Relaxed surfaces of Ti3Ni4Ga2 (R-3m)

Miller indices refer to the conventional cell with roughly a = 4.2 Å, c = 25.2 Å. A slab's termination, or an adsorbate's site, needn't be the most stable one. Unless it was free, the lattice is the bulk crystal's, which may come from another functional.

A (0001) slab with F added as an adsorbate (FGa12Ni24Ti18), relaxed in r2SCAN with the first 27 atoms held:
55
Lattice="0 7.0578 0 -6.1122 3.5289 0 0 0 29.9806" pbc="T T F"
Ti 0 0 6.141
Ti -2.037 3.529 6.141
Ti -4.075 7.058 6.141
Ni -4.075 2.353 6.907
Ni 0 2.353 6.907
Ni -2.037 5.881 6.907
Ga -2.037 1.176 7.71
Ga -4.075 4.705 7.71
Ga 0 4.705 7.71
Ni 0 0 8.524
Ni -2.037 3.529 8.524
Ni -4.075 7.058 8.524
Ti -4.075 2.353 9.456
Ti 0 2.353 9.456
Ti -2.037 5.881 9.456
Ni -2.037 1.176 10.316
Ni -4.075 4.705 10.316
Ni 0 4.705 10.316
Ga 0 0 11.17
Ga -2.037 3.529 11.17
Ga -4.075 7.058 11.17
Ni -4.075 2.353 12.094
Ni 0 2.353 12.094
Ni -2.037 5.881 12.094
Ti -2.037 1.176 12.818
Ti -4.075 4.705 12.818
Ti 0 4.705 12.818
Ti -4.076 2.353 14.667
Ti 0 2.351 14.667
Ti -2.036 5.882 14.667
Ni -2.041 1.178 15.372
Ni -4.072 4.707 15.372
Ni 0 4.701 15.372
Ga 0 0 16.299
Ga -2.037 3.529 16.312
Ga -4.075 7.058 16.312
Ni 0 2.346 17.181
Ni -4.08 2.356 17.181
Ni -2.032 5.885 17.181
Ti -2.043 1.179 18.019
Ti -4.069 4.708 18.019
Ti 0 4.699 18.019
Ni 0 0 18.876
Ni -2.037 3.529 18.959
Ni -4.075 7.058 18.959
Ga 0 2.331 19.789
Ga -4.094 2.364 19.789
Ga -2.018 5.892 19.789
Ni -2.043 1.18 20.518
Ni -4.069 4.708 20.518
Ni 0 4.699 20.518
Ti -2.037 3.529 21.337
Ti -4.075 7.058 21.337
Ti 0 0 21.514
F 0 0 23.309

A (0001) slab with F added as an adsorbate (FGa12Ni24Ti18), relaxed in r2SCAN with the first 27 atoms held:
55
Lattice="0 7.0578 0 -6.1122 3.5289 0 0 0 29.9806" pbc="T T F"
Ti 0 0 6.141
Ti -2.037 3.529 6.141
Ti -4.075 7.058 6.141
Ni -4.075 2.353 6.907
Ni 0 2.353 6.907
Ni -2.037 5.881 6.907
Ga -2.037 1.176 7.71
Ga -4.075 4.705 7.71
Ga 0 4.705 7.71
Ni 0 0 8.524
Ni -2.037 3.529 8.524
Ni -4.075 7.058 8.524
Ti -4.075 2.353 9.456
Ti 0 2.353 9.456
Ti -2.037 5.881 9.456
Ni -2.037 1.176 10.316
Ni -4.075 4.705 10.316
Ni 0 4.705 10.316
Ga 0 0 11.17
Ga -2.037 3.529 11.17
Ga -4.075 7.058 11.17
Ni -4.075 2.353 12.094
Ni 0 2.353 12.094
Ni -2.037 5.881 12.094
Ti -2.037 1.176 12.818
Ti -4.075 4.705 12.818
Ti 0 4.705 12.818
Ti -4.074 2.352 14.655
Ti -6.111 5.883 14.674
Ti -2.039 5.879 14.674
Ni -2.05 1.183 15.337
Ni -4.067 4.7 15.398
Ni -6.104 8.23 15.398
Ga -0.013 0.008 16.275
Ga -2.037 3.528 16.338
Ga -4.074 7.057 16.338
Ni -4.134 2.387 17.153
Ni -6.096 5.873 17.187
Ni -2.022 5.872 17.187
Ti -2.053 1.185 17.944
Ti -4.047 4.722 18.056
Ti -0.001 4.673 18.056
Ni -0.041 0.024 18.856
Ni -1.974 3.507 19.032
Ni -4.025 7.014 19.032
Ga -4.096 2.365 19.622
Ga -2.002 5.813 19.874
Ga -6.035 5.885 19.874
Ni -1.948 1.125 20.332
Ni -4.01 4.677 20.579
Ni -6.055 8.192 20.579
Ti -6.017 3.474 21.274
Ti -2.296 3.195 21.507
Ti -3.915 7.449 21.507
F -3.309 1.91 22.777
